Relaxed structures from a DFT study of C on Se's site in free-standing monolayer 1T-HfSe2

They can include metastable forms and reference structures, such as a clean host or a free molecule. Learned potentials proposed many of the starting structures, and made any amorphous part.

A slab (CHf36Se71, charge +1, net moment 1 μB), relaxed in HSE06:
108
Lattice="22.623 0 0 -11.3115 19.5921 0 0 0 19" pbc="T T F"
Se 2.112 0.958 7.679
Se 3.771 4.331 7.843
Se 11.332 17.427 7.843
Se 5.756 1.08 7.899
Se -7.483 17.333 7.898
Se 9.473 1.099 7.984
Se 13.227 1.123 8.03
Se 20.826 1.344 8.03
Se -0.177 4.149 8.03
Se 7.549 4.356 7.969
Se 11.316 4.369 8.039
Se 1.803 7.531 8.007
Se 5.621 7.585 7.985
Se 9.419 7.619 8.02
Se -3.785 10.841 8.031
Se -0.018 10.841 7.986
Se 3.764 10.858 7.966
Se 7.536 10.887 7.987
Se 11.308 10.891 8.019
Se 15.072 10.873 8.039
Se -5.641 14.104 7.984
Se -1.874 14.122 7.977
Se 1.899 14.142 7.967
Se 13.199 14.142 7.969
Se 5.675 14.169 7.965
Se 9.438 14.197 7.984
Se -3.728 17.391 7.951
Se 0.03 17.419 7.977
Se 3.799 17.452 7.985
Se 7.576 17.53 8.006
Se 17.025 1.158 8.102
Se 15.069 4.386 8.112
Se 18.766 4.404 8.132
Se -1.917 7.535 8.102
Se 13.188 7.624 8.079
Se 16.933 7.614 8.112
Hf 0.162 0.013 9.23
C -0.416 2.418 9.216
Hf 1.957 3.119 9.23
Hf -7.444 19.536 9.386
Hf 5.689 3.235 9.478
Hf 3.733 6.482 9.534
Hf 7.511 6.528 9.55
Hf 1.892 9.774 9.522
Hf 5.643 9.781 9.533
Hf 0.022 13.042 9.528
Hf 3.784 13.054 9.521
Hf 7.548 13.081 9.532
Hf 11.299 13.089 9.549
Hf -9.384 16.313 9.478
Hf -5.61 16.3 9.504
Hf -1.848 16.305 9.522
Hf 1.913 16.317 9.527
Hf 5.679 16.332 9.521
Hf 9.45 16.384 9.534
Hf -3.725 19.566 9.504
Hf 15.077 0.006 9.572
Hf 9.429 3.264 9.563
Hf 13.16 3.274 9.633
Hf 11.275 6.548 9.614
Hf -1.893 9.797 9.573
Hf 9.404 9.809 9.565
Hf 13.163 9.82 9.614
Hf 16.941 9.824 9.633
Hf -7.538 13.06 9.563
Hf -3.752 13.056 9.554
Hf 0.014 19.579 9.553
Hf 18.838 0.006 9.677
Hf 16.854 3.303 9.714
Hf -0.013 6.54 9.678
Hf 15.023 6.565 9.694
Hf 18.764 6.61 9.714
Hf 20.422 3.447 9.854
Se 3.675 2.127 10.948
Se -9.431 18.611 10.947
Se 1.857 5.194 10.991
Se -5.641 18.495 11.037
Se 9.626 18.653 10.991
Se 7.497 2.152 11.079
Se 11.272 2.153 11.144
Se 5.615 5.38 11.067
Se 9.377 5.43 11.13
Se 3.748 8.649 11.085
Se 0.019 8.694 11.149
Se 7.509 8.701 11.107
Se 1.902 11.946 11.078
Se -5.655 12.019 11.144
Se -1.859 11.967 11.111
Se 5.657 11.972 11.08
Se 9.416 12.005 11.107
Se 13.182 12.022 11.13
Se -3.744 15.235 11.091
Se 0.029 15.221 11.085
Se 3.803 15.237 11.078
Se -7.542 15.289 11.079
Se 7.58 15.287 11.084
Se 11.345 15.305 11.067
Se -1.869 18.483 11.091
Se 1.903 18.484 11.111
Se 5.677 18.494 11.148
Se 15.023 2.146 11.216
Se 13.136 5.445 11.202
Se 11.27 8.732 11.158
Se -3.773 8.774 11.216
Se 15.05 8.759 11.203
Se 18.766 2.145 11.321
Se -1.901 5.533 11.321
Se 16.906 5.477 11.267

A slab (CHf36Se71), relaxed in HSE06:
108
Lattice="22.623 0 0 -11.3115 19.5921 0 0 0 19" pbc="T T F"
Se 2.146 1.083 7.794
Se 20.477 1.083 7.794
Se 11.312 17.535 7.864
Se 5.756 1.114 8.019
Se 16.867 1.114 8.018
Se 3.858 4.381 8.01
Se 18.765 4.381 8.009
Se -3.765 10.844 8.05
Se 3.765 10.844 8.05
Se 7.541 10.891 8.047
Se 11.312 10.897 8.032
Se 15.082 10.891 8.048
Se -5.636 14.131 8.025
Se -1.88 14.123 8.048
Se 1.88 14.123 8.048
Se 5.636 14.131 8.025
Se 9.421 14.181 7.978
Se 13.202 14.181 7.979
Se -7.478 17.393 7.953
Se -3.742 17.402 8.039
Se 3.741 17.402 8.038
Se 7.478 17.392 7.952
Se 9.455 1.097 8.072
Se 13.168 1.097 8.072
Se 0 4.04 8.14
Se 7.587 4.374 8.067
Se 11.311 4.368 8.084
Se 15.036 4.374 8.067
Se -1.849 7.521 8.087
Se 1.849 7.521 8.086
Se 5.671 7.611 8.077
Se 9.434 7.629 8.077
Se 13.189 7.629 8.077
Se 16.952 7.611 8.077
Se 0 10.834 8.052
Se 0 17.402 8.058
Hf 0 0.398 9.243
Hf 11.311 13.131 9.534
Hf -9.467 16.44 9.455
Hf 9.467 16.44 9.455
Hf -7.511 19.572 9.486
Hf 7.51 19.572 9.486
C 0 2.605 9.629
Hf 2.09 3.166 9.57
Hf 20.533 3.165 9.57
Hf 5.749 3.258 9.596
Hf 9.453 3.263 9.646
Hf 13.169 3.263 9.646
Hf 16.874 3.258 9.596
Hf 3.787 6.49 9.634
Hf 18.837 6.49 9.635
Hf 7.557 6.553 9.646
Hf 11.312 6.558 9.649
Hf 15.066 6.553 9.646
Hf -1.898 9.758 9.602
Hf 1.898 9.758 9.601
Hf 5.664 9.793 9.617
Hf 9.433 9.835 9.607
Hf 13.19 9.835 9.607
Hf 16.959 9.793 9.618
Hf -3.778 13.049 9.602
Hf 0 13.022 9.602
Hf 3.778 13.049 9.601
Hf -7.555 13.099 9.577
Hf 7.555 13.099 9.576
Hf -5.659 16.321 9.584
Hf -1.88 16.299 9.609
Hf 1.88 16.299 9.608
Hf 5.659 16.321 9.583
Hf -3.748 19.564 9.601
Hf 0 19.569 9.626
Hf 3.748 19.564 9.601
Hf 0 6.482 9.713
Se -9.545 18.685 10.934
Se 9.544 18.685 10.934
Se 11.311 15.342 11.045
Se 5.678 11.992 11.15
Se 9.446 12.032 11.13
Se 13.176 12.032 11.13
Se -7.605 15.307 11.085
Se 7.605 15.307 11.085
Se -5.657 18.488 11.12
Se 5.657 18.488 11.12
Se 3.827 2.094 11.164
Se 18.796 2.094 11.164
Se 7.557 2.157 11.186
Se 11.312 2.159 11.206
Se 15.066 2.156 11.186
Se -1.919 5.332 11.161
Se 1.919 5.332 11.162
Se 5.681 5.42 11.185
Se 9.435 5.448 11.201
Se 13.188 5.448 11.201
Se 16.942 5.42 11.185
Se -3.777 8.693 11.169
Se 0 8.652 11.185
Se 3.777 8.693 11.169
Se 7.555 8.733 11.183
Se 11.311 8.748 11.179
Se 15.068 8.733 11.183
Se -1.884 11.927 11.154
Se 1.884 11.927 11.154
Se -5.678 11.992 11.15
Se -3.776 15.214 11.154
Se 0 15.2 11.164
Se 3.776 15.214 11.153
Se -1.881 18.475 11.176
Se 1.881 18.475 11.176

A slab (CHf36Se71, charge -1, net moment 1 μB), relaxed in HSE06:
108
Lattice="22.623 0 0 -11.3115 19.5921 0 0 0 19" pbc="T T F"
Se 2.012 0.867 7.798
Se -0.129 4.575 7.799
Se 3.665 4.293 7.866
Se 5.703 1.043 7.954
Se 9.452 1.081 8.024
Se 13.235 1.101 8.046
Se 7.514 4.333 7.979
Se 11.305 4.35 8.04
Se 18.788 4.409 8.006
Se 5.624 7.607 7.98
Se 9.413 7.611 8.027
Se -1.958 7.692 8.018
Se 1.869 7.684 7.956
Se -0.007 10.915 8.04
Se 3.776 10.91 8.026
Se 7.534 10.881 8.04
Se 1.906 14.169 8.047
Se 5.686 14.176 8.046
Se -7.514 17.316 8.016
Se 11.327 17.332 8.004
Se -3.748 17.395 8.038
Se 0.027 17.424 8.047
Se 3.816 17.442 8.046
Se 17.073 1.111 8.081
Se 20.991 1.235 8.135
Se 15.082 4.37 8.069
Se 13.183 7.62 8.065
Se 16.925 7.645 8.059
Se -3.791 10.904 8.067
Se 11.305 10.872 8.064
Se 15.068 10.876 8.066
Se -5.649 14.122 8.066
Se 9.44 14.141 8.068
Se 13.197 14.1 8.057
Se -1.876 14.155 8.058
Se 7.613 17.496 8.081
Hf 1.536 3.063 9.249
Hf 5.537 3.242 9.456
Hf 3.69 6.44 9.457
Hf 7.487 6.5 9.533
Hf -0.009 6.564 9.491
Hf -7.517 19.568 9.488
Hf 7.543 0.003 9.581
Hf 11.327 0.015 9.598
Hf 15.125 0.039 9.597
C -0.375 1.961 9.642
Hf 9.394 3.262 9.573
Hf 13.208 3.279 9.609
Hf 16.999 3.305 9.633
Hf -1.907 3.482 9.586
Hf 11.285 6.524 9.598
Hf 15.06 6.54 9.638
Hf -3.817 6.609 9.599
Hf -1.886 9.825 9.607
Hf 1.889 9.796 9.583
Hf 5.636 9.77 9.574
Hf 9.407 9.777 9.598
Hf 13.181 9.787 9.637
Hf 16.948 9.816 9.64
Hf 11.309 13.038 9.637
Hf 15.09 13.034 9.639
Hf -3.761 13.067 9.628
Hf 0.02 13.08 9.607
Hf 3.791 13.067 9.599
Hf 7.558 13.064 9.608
Hf -9.382 16.248 9.597
Hf -5.631 16.312 9.604
Hf -1.86 16.335 9.606
Hf 5.711 16.345 9.597
Hf 9.476 16.333 9.631
Hf 1.929 16.352 9.6
Hf -11.135 19.465 9.584
Hf 18.913 0.035 9.705
Se 3.554 2.187 10.935
Se 1.786 5.25 10.936
Se 5.567 5.391 11.044
Se 7.452 2.198 11.084
Se 11.288 2.189 11.146
Se 9.37 5.433 11.126
Se 3.744 8.62 11.085
Se 0.015 8.716 11.122
Se 7.505 8.663 11.126
Se 5.654 11.947 11.146
Se -5.642 18.513 11.119
Se -1.865 18.521 11.149
Se 15.092 2.193 11.173
Se 18.927 2.26 11.177
Se 13.17 5.444 11.177
Se -1.845 5.54 11.168
Se 16.974 5.48 11.189
Se -3.763 8.735 11.191
Se 11.281 8.69 11.176
Se 15.074 8.715 11.201
Se 9.414 11.95 11.176
Se -5.639 11.983 11.202
Se -1.861 11.994 11.177
Se 1.91 11.983 11.15
Se 13.199 11.963 11.2
Se -7.514 15.232 11.189
Se -3.741 15.25 11.175
Se 7.56 15.239 11.172
Se 11.348 15.226 11.188
Se 0.036 15.26 11.161
Se 3.815 15.264 11.151
Se -9.322 18.49 11.166
Se 1.929 18.53 11.151
Se 5.71 18.535 11.177
Se 9.536 18.526 11.176

A slab (CHf36Se71, charge -1, net moment 1 μB), relaxed in HSE06:
108
Lattice="22.623 0 0 -11.3115 19.5921 0 0 0 19" pbc="T T F"
Se 1.934 1.057 7.867
Se 20.692 1.061 7.868
Se -0.001 4.414 7.867
Se 3.772 4.356 7.944
Se 18.851 4.358 7.947
Se 11.313 17.408 7.949
Se 5.669 1.084 7.973
Se 9.429 1.089 8.006
Se 13.193 1.089 8.004
Se 16.956 1.085 7.97
Se 7.548 4.358 7.996
Se 11.311 4.355 8.015
Se 15.075 4.359 7.997
Se -1.891 7.635 7.979
Se 1.888 7.635 7.976
Se 5.661 7.625 7.999
Se 9.429 7.622 8.016
Se 13.195 7.623 8.019
Se 16.962 7.627 8.004
Se -3.774 10.887 8.018
Se -0.001 10.887 8.011
Se 3.773 10.887 8.012
Se 7.541 10.884 8.021
Se 11.313 10.882 8.021
Se 15.083 10.885 8.027
Se -5.656 14.145 8.017
Se -1.888 14.147 8.017
Se 1.885 14.147 8.013
Se 5.655 14.146 8.01
Se 9.426 14.14 8.002
Se 13.2 14.141 8.006
Se -7.532 17.403 7.978
Se -3.769 17.412 8.008
Se -0.001 17.415 8.01
Se 3.768 17.413 8.003
Se 7.533 17.405 7.973
Hf 3.74 0.015 9.509
Hf 18.881 0.016 9.508
Hf 0.001 0.172 9.517
Hf -1.739 3.183 9.516
Hf 1.738 3.182 9.514
Hf 5.597 3.267 9.507
Hf 17.024 3.269 9.507
Hf 0.001 6.498 9.51
Hf 3.747 6.481 9.51
Hf 18.877 6.482 9.514
Hf 9.458 16.376 9.511
Hf 13.164 16.373 9.516
Hf 7.526 0.009 9.56
Hf 11.311 0.005 9.566
Hf 15.096 0.009 9.556
Hf 9.411 3.264 9.564
Hf 13.211 3.264 9.565
Hf 7.526 6.521 9.556
Hf 11.311 6.527 9.571
Hf 15.096 6.522 9.56
Hf -5.648 9.785 9.578
Hf -1.886 9.78 9.569
Hf 1.885 9.779 9.566
Hf 5.648 9.785 9.571
Hf 9.422 9.798 9.575
Hf 13.2 9.798 9.578
Hf -7.547 13.075 9.579
Hf -3.775 13.059 9.578
Hf 0 13.056 9.571
Hf 3.774 13.059 9.572
Hf 7.548 13.076 9.571
Hf 11.311 13.078 9.563
Hf -5.671 16.335 9.567
Hf -1.891 16.33 9.568
Hf 1.891 16.33 9.565
Hf 5.67 16.335 9.56
C 0 2.178 10.264
Se 3.716 2.177 11.065
Se 7.511 2.187 11.098
Se 11.311 2.18 11.119
Se 15.111 2.186 11.097
Se 18.906 2.175 11.065
Se -1.856 5.396 11.07
Se 1.857 5.394 11.067
Se 5.631 5.427 11.094
Se 9.417 5.441 11.122
Se 13.205 5.441 11.123
Se 16.991 5.426 11.097
Se -3.763 8.676 11.108
Se 0.001 8.684 11.1
Se 3.764 8.676 11.103
Se 7.536 8.698 11.126
Se 11.31 8.705 11.133
Se 15.085 8.698 11.13
Se -5.658 11.971 11.133
Se -1.884 11.967 11.127
Se 1.887 11.967 11.124
Se 5.658 11.971 11.125
Se 9.43 11.98 11.128
Se 13.191 11.98 11.132
Se -3.776 15.243 11.125
Se 0.001 15.24 11.121
Se 3.777 15.244 11.119
Se -7.564 15.26 11.108
Se 7.562 15.259 11.102
Se 11.31 15.267 11.101
Se -5.675 18.517 11.097
Se -1.89 18.509 11.119
Se 1.892 18.509 11.116
Se 5.675 18.516 11.093
Se -9.451 18.553 11.07
Se 9.451 18.551 11.067

A slab (CHf36Se71, charge +2), relaxed in rev-vdW-DF2:
108
Lattice="22.4991 0 0 -11.2495 19.4848 0 0 0 19" pbc="T T F"
Se 2.095 0.954 7.652
Se 3.759 4.322 7.836
Se 11.26 17.318 7.84
Se 5.728 1.086 7.866
Se -5.616 14.019 7.949
Se -1.865 14.044 7.931
Se 1.897 14.06 7.93
Se -7.451 17.23 7.865
Se -3.711 17.298 7.906
Se 0.03 17.327 7.933
Se 9.426 1.103 7.953
Se 13.157 1.128 8.009
Se 20.711 1.339 8.018
Se -0.179 4.125 8.017
Se 7.513 4.34 7.958
Se 11.255 4.353 8.033
Se 1.796 7.487 8.006
Se 5.593 7.54 7.986
Se 9.373 7.58 8.024
Se -3.772 10.774 8.003
Se -0.015 10.779 7.956
Se 3.754 10.792 7.952
Se 7.503 10.823 7.991
Se 11.245 10.825 8.023
Se 14.982 10.809 8.029
Se 5.655 14.085 7.954
Se 9.391 14.119 7.988
Se 13.121 14.057 7.957
Se 3.781 17.356 7.961
Se 7.537 17.434 8.01
Se 16.942 1.144 8.092
Se 14.983 4.363 8.101
Se 18.659 4.381 8.132
Se -1.894 7.486 8.088
Se 13.119 7.58 8.079
Se 16.837 7.574 8.099
C -0.409 2.398 9.223
Hf 1.961 3.109 9.226
Hf -11.087 19.48 9.232
Hf -7.407 19.431 9.363
Hf 5.668 3.212 9.481
Hf 1.888 9.737 9.51
Hf -3.738 12.999 9.529
Hf 0.016 12.98 9.501
Hf 3.76 12.984 9.512
Hf -9.323 16.218 9.481
Hf -5.578 16.219 9.478
Hf -1.839 16.217 9.491
Hf 1.892 16.228 9.503
Hf 5.636 16.229 9.514
Hf -3.71 19.454 9.481
Hf -0.002 19.47 9.534
Hf 14.97 0.002 9.562
Hf 9.377 3.246 9.569
Hf 13.074 3.259 9.644
Hf 3.718 6.451 9.568
Hf 7.47 6.49 9.57
Hf 11.207 6.513 9.635
Hf 5.628 9.727 9.553
Hf 9.362 9.75 9.593
Hf -1.891 9.767 9.557
Hf 13.088 9.771 9.634
Hf 16.839 9.78 9.639
Hf -7.497 12.989 9.565
Hf 7.515 12.996 9.555
Hf 11.239 13.019 9.57
Hf 9.396 16.288 9.571
Hf 16.737 3.286 9.716
Hf -0.015 6.543 9.702
Hf 14.927 6.537 9.713
Hf 18.647 6.594 9.714
Hf 7.449 19.473 9.707
Hf 20.291 3.439 9.872
Se 3.663 2.105 10.959
Se 1.849 5.148 11.01
Se -5.603 18.39 11.033
Se -9.363 18.508 10.961
Se 9.59 18.556 11.014
Se 7.457 2.126 11.09
Se 5.592 5.342 11.101
Se 3.722 8.61 11.107
Se 7.468 8.649 11.148
Se -1.844 11.911 11.11
Se 1.886 11.889 11.085
Se 5.621 11.908 11.106
Se 9.369 11.94 11.148
Se 0.023 15.14 11.077
Se -7.486 15.21 11.088
Se -3.72 15.153 11.085
Se 3.77 15.153 11.087
Se 7.528 15.202 11.109
Se 11.295 15.218 11.101
Se -1.86 18.375 11.087
Se 1.887 18.373 11.115
Se 11.206 2.129 11.163
Se 14.937 2.125 11.23
Se 9.33 5.391 11.165
Se 13.068 5.411 11.237
Se -3.745 8.735 11.226
Se 0.02 8.672 11.171
Se 11.212 8.682 11.2
Se 14.975 8.711 11.235
Se -5.614 11.962 11.158
Se 13.122 11.957 11.163
Se 5.624 18.378 11.176
Se 18.67 2.124 11.348
Se 16.828 5.441 11.286
Se -1.877 5.503 11.346

A slab (CHf36Se71, charge +1, net moment 1 μB), relaxed in rev-vdW-DF2:
108
Lattice="22.4991 0 0 -11.2495 19.4848 0 0 0 19" pbc="T T F"
Se 2.125 1.071 7.785
Se 20.374 1.07 7.784
Se 9.369 14.108 7.95
Se 13.13 14.108 7.95
Se -7.439 17.297 7.932
Se 7.439 17.297 7.931
Se 11.25 17.452 7.855
Se 5.724 1.107 7.997
Se 9.403 1.088 8.046
Se 13.096 1.088 8.045
Se 16.775 1.106 7.996
Se 7.547 4.347 8.036
Se 11.249 4.342 8.049
Se 14.951 4.347 8.035
Se 3.84 4.36 7.987
Se 18.659 4.361 7.986
Se 9.38 7.588 8.038
Se 13.119 7.588 8.038
Se 16.864 7.57 8.05
Se -3.739 10.783 8.026
Se 0 10.776 8.032
Se 3.739 10.783 8.026
Se 7.495 10.834 8.013
Se 11.25 10.84 7.995
Se 15.004 10.834 8.013
Se -1.87 14.047 8.023
Se 1.87 14.047 8.023
Se -5.601 14.057 7.998
Se 5.602 14.057 7.997
Se -3.722 17.309 8.016
Se 0 17.306 8.033
Se 3.722 17.309 8.015
Se 0.001 4.057 8.139
Se -1.833 7.479 8.075
Se 1.833 7.479 8.075
Se 5.634 7.57 8.05
Hf -0.001 0.387 9.282
Hf 11.25 13.062 9.519
Hf -9.412 16.348 9.455
Hf 9.411 16.348 9.455
Hf -7.474 19.471 9.487
Hf 7.471 19.471 9.487
Hf 2.093 3.154 9.574
Hf 5.725 3.239 9.592
Hf 9.403 3.247 9.635
Hf 13.095 3.248 9.635
Hf 16.772 3.24 9.59
Hf 20.404 3.155 9.572
Hf 3.767 6.449 9.64
Hf 18.734 6.449 9.638
Hf 7.516 6.518 9.63
Hf 11.25 6.522 9.626
Hf 14.984 6.519 9.63
Hf -1.89 9.702 9.603
Hf 1.89 9.702 9.603
Hf 5.629 9.735 9.608
Hf 16.87 9.735 9.608
Hf 9.381 9.782 9.586
Hf 13.118 9.783 9.585
Hf 0 12.943 9.599
Hf -7.511 13.022 9.562
Hf -3.759 12.98 9.595
Hf 3.759 12.98 9.594
Hf 7.511 13.021 9.562
Hf -5.633 16.234 9.582
Hf -1.869 16.206 9.602
Hf 1.869 16.206 9.602
Hf 5.633 16.234 9.58
Hf -3.727 19.454 9.599
Hf -0.001 19.463 9.621
Hf 3.725 19.454 9.598
C -0.001 2.588 9.651
Hf 0.002 6.453 9.73
Se -9.488 18.567 10.967
Se 9.488 18.567 10.967
Se 9.395 11.963 11.132
Se 13.104 11.963 11.133
Se -7.564 15.217 11.099
Se 7.564 15.217 11.099
Se 11.249 15.248 11.061
Se -5.623 18.384 11.137
Se 5.623 18.384 11.136
Se 3.817 2.08 11.184
Se 7.521 2.146 11.199
Se 11.25 2.146 11.216
Se 14.978 2.146 11.198
Se 18.682 2.081 11.182
Se -1.917 5.299 11.186
Se 1.917 5.3 11.188
Se 5.659 5.392 11.198
Se 9.388 5.422 11.203
Se 13.111 5.422 11.203
Se 16.84 5.391 11.197
Se -3.762 8.65 11.187
Se 0 8.614 11.212
Se 3.762 8.65 11.187
Se 7.518 8.685 11.186
Se 11.25 8.701 11.176
Se 14.981 8.685 11.186
Se -5.651 11.927 11.159
Se -1.874 11.866 11.17
Se 1.875 11.866 11.17
Se 5.651 11.927 11.158
Se -3.755 15.128 11.167
Se 0 15.119 11.176
Se 3.755 15.128 11.166
Se -1.87 18.371 11.19
Se 1.87 18.371 11.189

A slab (CHf36Se71, net moment 2 μB), relaxed in rev-vdW-DF2:
108
Lattice="22.4991 0 0 -11.2495 19.4848 0 0 0 19" pbc="T T F"
Se 1.94 1.043 7.852
Se 20.557 1.044 7.854
Se 5.642 1.072 7.949
Se 3.743 4.327 7.914
Se 18.755 4.327 7.916
Se -0.001 4.407 7.853
Se 11.249 17.327 7.916
Se 9.378 1.073 7.98
Se 13.122 1.073 7.982
Se 16.857 1.073 7.953
Se 7.505 4.326 7.954
Se 11.25 4.322 7.97
Se 14.995 4.325 7.957
Se -1.876 7.598 7.952
Se 1.875 7.598 7.952
Se 5.622 7.585 7.956
Se 9.375 7.579 7.958
Se 13.125 7.578 7.958
Se 16.876 7.584 7.957
Se -3.744 10.832 7.983
Se 0 10.832 7.992
Se 3.743 10.833 7.984
Se 7.492 10.83 7.973
Se 11.25 10.825 7.959
Se 15.007 10.829 7.972
Se -5.616 14.073 7.982
Se -1.872 14.073 8
Se 1.873 14.074 8.002
Se 5.615 14.074 7.985
Se 9.368 14.071 7.958
Se 13.131 14.071 7.957
Se -7.483 17.309 7.951
Se -3.744 17.316 7.99
Se 0.001 17.316 8
Se 3.744 17.316 7.993
Se 7.482 17.309 7.954
Hf 3.702 0.028 9.514
Hf 18.796 0.028 9.516
Hf 5.543 3.247 9.495
Hf 9.353 3.245 9.543
Hf 13.147 3.245 9.545
Hf 16.956 3.248 9.499
Hf -3.709 6.424 9.499
Hf 0 6.44 9.515
Hf 3.71 6.423 9.497
Hf 7.477 6.482 9.517
Hf 11.249 6.489 9.529
Hf 15.022 6.482 9.52
Hf -5.612 9.724 9.547
Hf 5.612 9.725 9.547
Hf 9.368 9.747 9.53
Hf 13.13 9.746 9.531
Hf -7.509 13.01 9.547
Hf 7.509 13.011 9.548
Hf 11.249 13.016 9.52
Hf -9.416 16.308 9.498
Hf 9.416 16.309 9.5
Hf 7.476 0.013 9.563
Hf 11.249 0.008 9.569
Hf 15.023 0.012 9.567
Hf 0 0.24 9.551
Hf -1.667 3.128 9.552
Hf 1.666 3.127 9.551
Hf -1.874 9.716 9.566
Hf 1.874 9.715 9.567
Hf -3.757 12.986 9.571
Hf 0 12.981 9.578
Hf 3.756 12.985 9.573
Hf -1.883 16.242 9.576
Hf 1.883 16.242 9.578
Hf -5.648 16.251 9.564
Hf 5.647 16.252 9.568
C 0 2.166 10.312
Se 3.716 2.163 11.089
Se 7.477 2.183 11.106
Se 11.249 2.178 11.124
Se 15.021 2.183 11.109
Se 18.783 2.163 11.092
Se -1.855 5.383 11.091
Se 1.856 5.383 11.09
Se 5.608 5.401 11.094
Se 9.367 5.42 11.108
Se 13.131 5.42 11.109
Se 16.891 5.402 11.097
Se -3.754 8.632 11.11
Se 0 8.642 11.119
Se 3.754 8.63 11.109
Se 7.503 8.649 11.11
Se 14.996 8.65 11.11
Se 11.249 8.659 11.106
Se -5.636 11.901 11.126
Se -1.88 11.9 11.143
Se 1.879 11.899 11.143
Se 5.636 11.901 11.127
Se 9.385 11.909 11.111
Se 13.114 11.91 11.11
Se -7.526 15.166 11.109
Se -3.759 15.155 11.141
Se -0.001 15.156 11.148
Se 3.758 15.155 11.143
Se 7.527 15.166 11.111
Se 11.25 15.175 11.097
Se -9.39 18.434 11.09
Se -5.64 18.412 11.116
Se -1.88 18.411 11.14
Se 1.878 18.411 11.142
Se 5.64 18.412 11.12
Se 9.39 18.434 11.092

A slab (CHf36Se71, charge -1, net moment 1 μB), relaxed in rev-vdW-DF2:
108
Lattice="22.4991 0 0 -11.2495 19.4848 0 0 0 19" pbc="T T F"
Se 1.942 1.043 7.847
Se 20.557 1.043 7.847
Se 0 4.407 7.846
Se 3.747 4.327 7.909
Se 18.753 4.326 7.909
Se 11.25 17.325 7.906
Se 5.645 1.07 7.953
Se 9.379 1.072 7.99
Se 13.12 1.072 7.99
Se 16.855 1.07 7.953
Se 7.507 4.325 7.959
Se 11.25 4.321 7.977
Se 14.992 4.326 7.959
Se -1.876 7.602 7.951
Se 1.876 7.602 7.951
Se 5.624 7.585 7.958
Se 9.375 7.577 7.962
Se 13.124 7.577 7.962
Se 16.874 7.586 7.957
Se -3.744 10.834 7.987
Se 0 10.833 7.997
Se 3.743 10.833 7.988
Se 7.492 10.828 7.974
Se 11.25 10.823 7.959
Se 15.008 10.829 7.975
Se -5.614 14.073 7.988
Se -1.872 14.074 8.009
Se 1.872 14.074 8.009
Se 5.613 14.074 7.987
Se 9.367 14.067 7.954
Se 13.134 14.067 7.954
Se -7.479 17.308 7.951
Se -3.743 17.315 7.998
Se 0 17.316 8.01
Se 3.743 17.316 7.998
Se 7.479 17.309 7.951
Hf 3.7 0.027 9.512
Hf 18.799 0.028 9.513
Hf 0 0.242 9.544
Hf -1.665 3.125 9.544
Hf 1.665 3.125 9.544
Hf 5.542 3.247 9.493
Hf 9.353 3.245 9.549
Hf 13.146 3.244 9.549
Hf 16.957 3.247 9.491
Hf -3.709 6.421 9.49
Hf 0 6.438 9.507
Hf 3.709 6.421 9.492
Hf 7.477 6.482 9.52
Hf 11.25 6.489 9.534
Hf 15.022 6.481 9.521
Hf -5.611 9.724 9.549
Hf 5.611 9.724 9.549
Hf 9.368 9.746 9.531
Hf 13.132 9.745 9.531
Hf -7.509 13.01 9.548
Hf 7.509 13.011 9.546
Hf 11.25 13.015 9.515
Hf 9.417 16.309 9.488
Hf 13.081 16.308 9.488
Hf 7.474 0.013 9.571
Hf 11.249 0.008 9.578
Hf 15.024 0.013 9.572
Hf -1.874 9.715 9.569
Hf 1.873 9.714 9.57
Hf -3.757 12.985 9.577
Hf 0 12.981 9.583
Hf 3.756 12.984 9.577
Hf -1.884 16.243 9.584
Hf 1.884 16.243 9.585
Hf -5.648 16.251 9.57
Hf 5.648 16.251 9.569
C 0 2.164 10.307
Se 3.713 2.164 11.085
Se 7.475 2.185 11.11
Se 11.249 2.18 11.13
Se 15.024 2.185 11.11
Se 18.786 2.165 11.085
Se -1.854 5.381 11.082
Se 1.854 5.381 11.083
Se 5.605 5.401 11.092
Se 9.367 5.42 11.111
Se 13.132 5.42 11.111
Se 16.895 5.4 11.091
Se -3.754 8.627 11.107
Se 0 8.638 11.118
Se 3.755 8.627 11.107
Se 7.504 8.649 11.11
Se 14.995 8.649 11.11
Se 11.249 8.66 11.106
Se -5.638 11.9 11.128
Se -1.88 11.899 11.146
Se 1.881 11.899 11.146
Se 5.638 11.9 11.127
Se 9.386 11.911 11.107
Se 13.112 11.91 11.108
Se -7.531 15.166 11.106
Se -3.76 15.155 11.146
Se 3.761 15.155 11.146
Se 7.531 15.166 11.106
Se 11.249 15.177 11.087
Se -9.393 18.433 11.083
Se -5.643 18.412 11.119
Se -1.88 18.412 11.147
Se 1.88 18.411 11.147
Se 5.643 18.412 11.119
Se 9.393 18.433 11.083
Se 0 15.155 11.154
